Relaxed surfaces of TiFe14Ge (Cmmm)

Miller indices refer to the conventional cell with roughly a = 5.8 Å, b = 8.1 Å, c = 8.1 Å. A slab's termination, or an adsorbate's site, needn't be the most stable one. Unless it was free, the lattice is the bulk crystal's, which may come from another functional.

A (001) slab (28 Fe, 2 Ge and 2 Ti atoms, net moment 64.5 μB), relaxed in RPBE with the first 16 atoms held:
32
Lattice="5.0218 0 0 -1.6688 4.7364 0 0 0 29.0655" pbc="T T F"
Ge 1.676 2.368 5.907
Ti 0 0 6.042
Fe 2.511 0 6.214
Fe -0.834 2.368 6.214
Fe 0.838 1.184 8.159
Fe 3.341 1.19 8.179
Fe 0.012 3.547 8.179
Fe 2.515 3.552 8.159
Fe 0 0 10.207
Fe 2.511 0 10.207
Fe -0.834 2.368 10.207
Fe 1.676 2.368 10.207
Fe 0.84 1.187 12.207
Fe 2.513 3.549 12.207
Fe 3.343 1.188 12.252
Fe 0.01 3.548 12.252
Ti 0 0 14.316
Fe 2.511 0 14.312
Fe -0.834 2.368 14.312
Ge 1.676 2.368 14.314
Fe 0.841 1.189 16.424
Fe 3.345 1.187 16.37
Fe 0.008 3.55 16.37
Fe 2.512 3.548 16.424
Fe 0 0 18.424
Fe 2.511 0 18.416
Fe -0.834 2.368 18.416
Fe 1.676 2.368 18.441
Fe 0.833 1.176 20.441
Fe 3.347 1.186 20.429
Fe 0.006 3.55 20.429
Fe 2.52 3.56 20.441

A (001) slab with O added as an adsorbate (84 Fe, 6 Ge, 1 O and 6 Ti atoms, net moment 192.2 μB), relaxed in RPBE with the first 48 atoms held:
97
Lattice="-6.6906 4.7364 0 -1.6841 -9.4728 0 0 0 29.0655" pbc="T T F"
Ge -6.698 -2.368 5.907
Ge -1.676 -2.368 5.907
Ge -3.345 2.368 5.907
Ti -3.353 -4.736 6.042
Ti -5.022 0 6.042
Ti 0 0 6.042
Fe -2.519 -7.105 6.214
Fe -5.864 -4.736 6.214
Fe -0.842 -4.736 6.214
Fe -4.187 -2.368 6.214
Fe -2.511 0 6.214
Fe -5.856 2.368 6.214
Fe -4.191 -5.921 8.159
Fe -1.672 -5.926 8.179
Fe -7.536 -3.552 8.159
Fe -2.515 -3.552 8.159
Fe -5.033 -3.547 8.179
Fe -5.86 -1.184 8.159
Fe -3.341 -1.19 8.179
Fe -0.838 -1.184 8.159
Fe -6.702 1.19 8.179
Fe -4.184 1.184 8.159
Fe -1.681 1.19 8.179
Fe -5.01 3.547 8.179
Fe -2.519 -7.105 10.207
Fe -5.864 -4.736 10.207
Fe -3.353 -4.736 10.207
Fe -0.842 -4.736 10.207
Fe -6.698 -2.368 10.207
Fe -4.187 -2.368 10.207
Fe -1.676 -2.368 10.207
Fe -5.022 0 10.207
Fe -2.511 0 10.207
Fe 0 0 10.207
Fe -5.856 2.368 10.207
Fe -3.345 2.368 10.207
Fe -4.193 -5.923 12.207
Fe -7.535 -3.549 12.207
Fe -2.513 -3.549 12.207
Fe -5.862 -1.187 12.207
Fe -0.84 -1.187 12.207
Fe -4.182 1.187 12.207
Fe -1.674 -5.925 12.252
Fe -5.032 -3.548 12.252
Fe -3.343 -1.188 12.252
Fe -6.7 1.188 12.252
Fe -1.679 1.188 12.252
Fe -5.012 3.548 12.252
Fe -2.515 -7.101 14.311
Fe -5.866 -4.738 14.309
Ti -3.353 -4.735 14.317
Fe -0.842 -4.736 14.316
Ge -6.696 -2.368 14.315
Fe -4.187 -2.368 14.311
Ge -1.679 -2.368 14.315
Ti -5.022 -0.002 14.317
Fe -2.509 0.002 14.309
Ti 0 0 14.318
Fe -5.859 2.365 14.311
Ge -3.345 2.368 14.319
Fe -3.36 -8.282 16.368
Fe -4.19 -5.919 16.426
Fe -1.674 -5.92 16.377
Fe -5.032 -3.55 16.368
Fe -7.53 -3.542 16.426
Fe -2.51 -3.549 16.43
Fe -5.865 -1.187 16.43
Fe -3.343 -1.186 16.368
Fe -0.845 -1.194 16.426
Fe -6.7 1.184 16.377
Fe -4.185 1.183 16.426
Fe -5.015 3.546 16.368
Fe -2.515 -7.099 18.423
Fe -5.868 -4.741 18.406
Fe -3.352 -4.732 18.436
Fe -0.842 -4.736 18.431
Fe -4.187 -2.368 18.391
Fe -5.022 -0.004 18.436
Fe -2.506 0.004 18.406
Fe 0 0 18.412
Fe -5.86 2.362 18.423
Fe -3.345 2.368 18.43
Fe -6.695 -2.366 18.455
Fe -1.68 -2.371 18.455
Fe -6.69 -5.909 20.412
Fe -4.184 -5.931 20.434
Fe -1.655 -5.891 20.445
Fe -7.559 -3.565 20.434
Fe -5.072 -3.615 20.431
Fe -0.815 -1.172 20.434
Fe -3.303 -1.121 20.431
Fe -6.72 1.155 20.445
Fe -4.191 1.195 20.434
Fe -1.685 1.173 20.412
Fe -2.549 -3.542 20.506
Fe -5.826 -1.194 20.506
O -4.187 -2.368 21.498

A (001) slab with O added as an adsorbate (84 Fe, 6 Ge, 1 O and 6 Ti atoms, net moment 192.8 μB), relaxed in RPBE with the first 48 atoms held:
97
Lattice="-6.6906 4.7364 0 -1.6841 -9.4728 0 0 0 29.0655" pbc="T T F"
Fe -4.186 -5.913 6.126
Fe -1.677 -5.922 6.137
Fe -7.542 -3.559 6.126
Fe -5.028 -3.55 6.137
Fe -2.52 -3.559 6.126
Fe -5.855 -1.177 6.126
Fe -3.346 -1.186 6.137
Fe -0.833 -1.177 6.126
Fe -6.697 1.186 6.137
Fe -4.189 1.177 6.126
Fe -1.675 1.186 6.137
Fe -5.015 3.55 6.137
Fe -2.519 -7.105 8.149
Fe -5.864 -4.736 8.149
Fe -3.353 -4.736 8.144
Fe -0.842 -4.736 8.149
Fe -6.698 -2.368 8.127
Fe -4.187 -2.368 8.149
Fe -1.676 -2.368 8.127
Fe -5.022 0 8.144
Fe -2.511 0 8.149
Fe 0 0 8.144
Fe -5.856 2.368 8.149
Fe -3.345 2.368 8.127
Fe -4.193 -5.923 10.146
Fe -7.535 -3.549 10.146
Fe -2.513 -3.549 10.146
Fe -5.862 -1.187 10.146
Fe -0.84 -1.187 10.146
Fe -4.182 1.187 10.146
Fe -1.674 -5.925 10.191
Fe -5.032 -3.548 10.191
Fe -3.343 -1.188 10.191
Fe -6.7 1.188 10.191
Fe -1.679 1.188 10.191
Fe -5.012 3.548 10.191
Fe -2.519 -7.105 12.252
Fe -5.864 -4.736 12.252
Ti -3.353 -4.736 12.252
Fe -0.842 -4.736 12.252
Ge -6.698 -2.368 12.252
Fe -4.187 -2.368 12.252
Ge -1.676 -2.368 12.252
Ti -5.022 0 12.252
Fe -2.511 0 12.252
Ti 0 0 12.252
Fe -5.856 2.368 12.252
Ge -3.345 2.368 12.252
Fe -1.675 -5.927 14.31
Fe -5.031 -3.548 14.311
Fe -3.341 -1.187 14.31
Fe -6.7 1.188 14.311
Fe -1.678 1.188 14.311
Fe -5.011 3.547 14.31
Fe -4.193 -5.926 14.363
Fe -7.534 -3.552 14.367
Fe -2.511 -3.549 14.363
Fe -5.862 -1.189 14.363
Fe -0.838 -1.186 14.367
Fe -4.179 1.187 14.363
Fe -5.865 -4.742 16.347
Fe -0.848 -4.749 16.345
Fe -4.177 -2.359 16.345
Fe -5.851 2.371 16.347
Fe -2.518 -7.105 16.353
Fe -3.354 -4.737 16.357
Fe -6.697 -2.372 16.369
Fe -1.672 -2.368 16.369
Fe -5.022 0.001 16.357
Fe -2.51 0 16.353
Fe -0.001 0.001 16.371
Fe -3.343 2.366 16.369
Fe -4.185 -5.912 18.39
Fe -1.685 -5.942 18.397
Fe -7.533 -3.551 18.401
Fe -2.521 -3.558 18.386
Fe -5.028 -3.535 18.352
Fe -5.857 -1.176 18.386
Fe -3.331 -1.172 18.397
Fe -0.838 -1.188 18.401
Fe -6.712 1.181 18.352
Fe -4.19 1.176 18.39
Fe -1.676 1.186 18.393
Fe -5.011 3.547 18.392
Fe -0.866 -4.736 20.321
Fe -5.84 -4.639 20.329
Fe -4.196 -2.346 20.321
Fe -5.94 2.313 20.329
Fe -2.565 -7.092 20.438
Fe -2.538 0.04 20.438
Ti -3.363 -4.727 20.51
Ti -5.034 0.006 20.51
Ge -3.491 2.471 20.521
Ge -1.723 -2.383 20.583
Ge -6.7 -2.32 20.583
Ti -6.634 4.696 20.574
O -1.192 0.844 21.635

A (001) slab with O added as an adsorbate (84 Fe, 6 Ge, 1 O and 6 Ti atoms, net moment 192.2 μB), relaxed in RPBE with the first 48 atoms held:
97
Lattice="-6.6906 4.7364 0 -1.6841 -9.4728 0 0 0 29.0655" pbc="T T F"
Ge -6.698 -2.368 5.907
Ge -1.676 -2.368 5.907
Ge -3.345 2.368 5.907
Ti -3.353 -4.736 6.042
Ti -5.022 0 6.042
Ti 0 0 6.042
Fe -2.519 -7.105 6.214
Fe -5.864 -4.736 6.214
Fe -0.842 -4.736 6.214
Fe -4.187 -2.368 6.214
Fe -2.511 0 6.214
Fe -5.856 2.368 6.214
Fe -4.191 -5.921 8.159
Fe -1.672 -5.926 8.179
Fe -7.536 -3.552 8.159
Fe -2.515 -3.552 8.159
Fe -5.033 -3.547 8.179
Fe -5.86 -1.184 8.159
Fe -3.341 -1.19 8.179
Fe -0.838 -1.184 8.159
Fe -6.702 1.19 8.179
Fe -4.184 1.184 8.159
Fe -1.681 1.19 8.179
Fe -5.01 3.547 8.179
Fe -2.519 -7.105 10.207
Fe -5.864 -4.736 10.207
Fe -3.353 -4.736 10.207
Fe -0.842 -4.736 10.207
Fe -6.698 -2.368 10.207
Fe -4.187 -2.368 10.207
Fe -1.676 -2.368 10.207
Fe -5.022 0 10.207
Fe -2.511 0 10.207
Fe 0 0 10.207
Fe -5.856 2.368 10.207
Fe -3.345 2.368 10.207
Fe -4.193 -5.923 12.207
Fe -7.535 -3.549 12.207
Fe -2.513 -3.549 12.207
Fe -5.862 -1.187 12.207
Fe -0.84 -1.187 12.207
Fe -4.182 1.187 12.207
Fe -1.674 -5.925 12.252
Fe -5.032 -3.548 12.252
Fe -3.343 -1.188 12.252
Fe -6.7 1.188 12.252
Fe -1.679 1.188 12.252
Fe -5.012 3.548 12.252
Fe -2.521 -7.105 14.31
Fe -5.866 -4.734 14.313
Ti -3.355 -4.735 14.317
Fe -0.845 -4.734 14.312
Ge -6.701 -2.365 14.313
Fe -4.19 -2.366 14.314
Ge -1.679 -2.367 14.315
Ti -5.025 0.001 14.316
Fe -2.514 0 14.312
Ti -0.003 0.001 14.317
Fe -5.857 2.37 14.309
Ge -3.347 2.37 14.318
Fe -3.367 -8.28 16.372
Fe -4.197 -5.918 16.426
Fe -1.683 -5.922 16.373
Fe -7.537 -3.542 16.421
Fe -5.035 -3.544 16.374
Fe -2.52 -3.542 16.427
Fe -5.868 -1.185 16.425
Fe -3.352 -1.184 16.374
Fe -0.849 -1.187 16.425
Fe -6.703 1.194 16.372
Fe -4.189 1.188 16.422
Fe -5.021 3.551 16.373
Fe -2.521 -7.09 18.43
Fe -5.876 -4.73 18.417
Fe -3.364 -4.725 18.429
Fe -0.851 -4.732 18.406
Fe -6.71 -2.366 18.441
Fe -4.193 -2.365 18.425
Fe -1.691 -2.364 18.448
Fe -5.029 0.008 18.424
Fe -2.522 0.007 18.418
Fe -0.011 0.008 18.414
Fe -5.873 2.364 18.43
Fe -3.358 2.373 18.431
Fe -3.371 -8.269 20.425
Fe -4.223 -5.912 20.416
Fe -7.577 -3.558 20.447
Fe -5.061 -3.532 20.437
Fe -5.845 -1.185 20.422
Fe -3.375 -1.166 20.435
Fe -0.844 -1.146 20.418
Fe -4.202 1.207 20.448
Fe -5.038 3.553 20.423
Fe -1.713 -5.918 20.476
Fe -2.588 -3.52 20.505
Fe -6.712 1.213 20.476
O -1.273 -4.431 21.56

A (001) slab (84 Fe, 6 Ge and 6 Ti atoms, net moment 192.7 μB), relaxed in RPBE with the first 48 atoms held:
96
Lattice="-6.6906 4.7364 0 -1.6841 -9.4728 0 0 0 29.0655" pbc="T T F"
Fe -4.186 -5.913 6.126
Fe -1.677 -5.922 6.137
Fe -7.542 -3.559 6.126
Fe -5.028 -3.55 6.137
Fe -2.52 -3.559 6.126
Fe -5.855 -1.177 6.126
Fe -3.346 -1.186 6.137
Fe -0.833 -1.177 6.126
Fe -6.697 1.186 6.137
Fe -4.189 1.177 6.126
Fe -1.675 1.186 6.137
Fe -5.015 3.55 6.137
Fe -2.519 -7.105 8.149
Fe -5.864 -4.736 8.149
Fe -3.353 -4.736 8.144
Fe -0.842 -4.736 8.149
Fe -6.698 -2.368 8.127
Fe -4.187 -2.368 8.149
Fe -1.676 -2.368 8.127
Fe -5.022 0 8.144
Fe -2.511 0 8.149
Fe 0 0 8.144
Fe -5.856 2.368 8.149
Fe -3.345 2.368 8.127
Fe -4.193 -5.923 10.146
Fe -7.535 -3.549 10.146
Fe -2.513 -3.549 10.146
Fe -5.862 -1.187 10.146
Fe -0.84 -1.187 10.146
Fe -4.182 1.187 10.146
Fe -1.674 -5.925 10.191
Fe -5.032 -3.548 10.191
Fe -3.343 -1.188 10.191
Fe -6.7 1.188 10.191
Fe -1.679 1.188 10.191
Fe -5.012 3.548 10.191
Fe -2.519 -7.105 12.252
Fe -5.864 -4.736 12.252
Ti -3.353 -4.736 12.252
Fe -0.842 -4.736 12.252
Ge -6.698 -2.368 12.252
Fe -4.187 -2.368 12.252
Ge -1.676 -2.368 12.252
Ti -5.022 0 12.252
Fe -2.511 0 12.252
Ti 0 0 12.252
Fe -5.856 2.368 12.252
Ge -3.345 2.368 12.252
Fe -1.685 -5.917 14.311
Fe -5.044 -3.54 14.309
Fe -3.353 -1.181 14.311
Fe -6.712 1.197 14.309
Fe -1.691 1.197 14.309
Fe -5.022 3.555 14.311
Fe -4.205 -5.915 14.366
Fe -7.546 -3.541 14.366
Fe -2.524 -3.541 14.366
Fe -5.874 -1.179 14.366
Fe -0.852 -1.179 14.366
Fe -4.193 1.196 14.366
Fe -2.536 -7.092 16.345
Fe -5.882 -4.724 16.345
Fe -0.86 -4.724 16.345
Fe -4.205 -2.356 16.345
Fe -2.529 0.012 16.345
Fe -5.874 2.381 16.345
Fe -3.371 -4.724 16.365
Fe -6.716 -2.356 16.371
Fe -1.694 -2.356 16.371
Fe -5.04 0.013 16.365
Fe -0.018 0.013 16.365
Fe -3.363 2.381 16.371
Fe -4.213 -5.905 18.404
Fe -1.695 -5.91 18.376
Fe -7.558 -3.537 18.404
Fe -5.055 -3.532 18.374
Fe -2.537 -3.537 18.404
Fe -5.882 -1.168 18.404
Fe -3.364 -1.174 18.376
Fe -0.86 -1.169 18.404
Fe -6.723 1.205 18.374
Fe -4.206 1.2 18.404
Fe -1.702 1.205 18.374
Fe -5.032 3.562 18.376
Fe -2.545 -7.088 20.339
Fe -5.889 -4.717 20.339
Fe -0.867 -4.717 20.339
Fe -4.213 -2.351 20.339
Fe -2.536 0.019 20.339
Fe -5.883 2.385 20.339
Ti -3.378 -4.719 20.516
Ti -5.047 0.018 20.516
Ti -0.025 0.017 20.516
Ge -6.725 -2.349 20.646
Ge -1.703 -2.35 20.646
Ge -3.372 2.387 20.646
